Relaxed crystal structures

LiGe (Imma), relaxed in r2SCAN:
{"group": "Imma", "cell": {"a": 3.801, "b": 4.26, "c": 8.386}, "sites": [["Ge", "4e", 0, 0.25, 0.1533], ["Li", "4e", 0, 0.25, 0.6191]]}
